Relaxed crystal structures

KMnBi (P4/nmm), relaxed in PBE:
{"group": "P4/nmm", "origin": 2, "cell": {"a": 4.721, "c": 8.453}, "sites": [["Mn", "2a", 0.75, 0.25, 0], ["Bi", "2c", 0.25, 0.25, 0.1918], ["K", "2c", 0.25, 0.25, 0.6578]]}

KMnSe2 (I-4m2), relaxed in PBE:
{"group": "I-4m2", "cell": {"a": 3.961, "c": 13.776}, "sites": [["K", "2a", 0, 0, 0], ["Mn", "2c", 0, 0.5, 0.25], ["Se", "4e", 0, 0, 0.3533]]}

KMnSe2 (C2/c), relaxed in PBE:
{"group": "C2/c", "cell": {"a": 7.947, "b": 11.033, "c": 5.844, "beta": 112.78}, "sites": [["K", "4e", 0, 0.3544, 0.25], ["Mn", "4e", 0, 0.9953, 0.25], ["Se", "8f", 0.2092, 0.0975, 0.1171]]}

K2MnS2 (Ibam), relaxed in PBE:
{"group": "Ibam", "cell": {"a": 6.998, "b": 12.719, "c": 6.02}, "sites": [["Mn", "4a", 0, 0, 0.25], ["S", "8j", 0.1906, 0.1016, 0], ["K", "8j", 0.1579, 0.353, 0]]}

K2MnTiS4 (C2), relaxed in PBE:
{"group": "C2", "cell": {"a": 7.71, "b": 11.269, "c": 5.87, "beta": 117.51}, "sites": [["Mn", "2a", 0, 0.997, 0], ["Ti", "2b", 0, 0.0125, 0.5], ["K", "2a", 0, 0.3617, 0], ["K", "2b", 0, 0.6458, 0.5], ["S", "4c", 0.1915, 0.1149, 0.8673], ["S", "4c", 0.8064, 0.8976, 0.6094]]}

RbMnVS4 (I-4), relaxed in PBE:
{"group": "I-4", "cell": {"a": 8.331, "c": 5.718}, "sites": [["Rb", "2a", 0, 0, 0], ["Mn", "2c", 0, 0.5, 0.25], ["V", "2d", 0, 0.5, 0.75], ["S", "8g", 0.111, 0.6779, 0.5231]]}

Cs2Mn3Se4 (Ibam), relaxed in PBE:
{"group": "Ibam", "cell": {"a": 5.994, "b": 11.923, "c": 14.824}, "sites": [["Cs", "8j", 0.2379, 0.1226, 0], ["Mn", "4b", 0.5, 0, 0.25], ["Mn", "8g", 0, 0.2462, 0.25], ["Se", "16k", 0.2337, 0.3689, 0.1543]]}

Cs2CoMn2Se4 (C222), relaxed in PBE:
{"group": "C222", "cell": {"a": 5.988, "b": 14.712, "c": 5.866}, "sites": [["Co", "2a", 0, 0, 0], ["Mn", "2b", 0, 0.5, 0], ["Mn", "2d", 0, 0, 0.5], ["Cs", "4k", 0.25, 0.25, 0.745], ["Se", "8l", 0.2386, 0.0935, 0.2353]]}

CsMn2Cl6 (Fd-3m), relaxed in PBE:
{"group": "Fd-3m", "origin": 2, "cell": {"a": 12.829}, "sites": [["Mn", "16c", 0, 0, 0], ["Cs", "8b", 0.375, 0.375, 0.375], ["Cl", "48f", 0.3215, 0.125, 0.125]]}

KMn2Cl6 (P-31m), relaxed in PBE:
{"group": "P-31m", "cell": {"a": 6.46, "c": 6.969}, "sites": [["K", "1a", 0, 0, 0], ["Mn", "2d", "1/3", "2/3", 0.5], ["Cl", "6k", 0.379, 0, 0.299]]}

NaMn2Br6 (C2/m), relaxed in PBE:
{"group": "C2/m", "cell": {"a": 7.023, "b": 11.314, "c": 6.673, "beta": 93.43}, "sites": [["Na", "2a", 0, 0, 0], ["Mn", "4h", 0, 0.3259, 0.5], ["Br", "4i", 0.3689, 0, 0.2811], ["Br", "8j", 0.1778, 0.1821, 0.726]]}
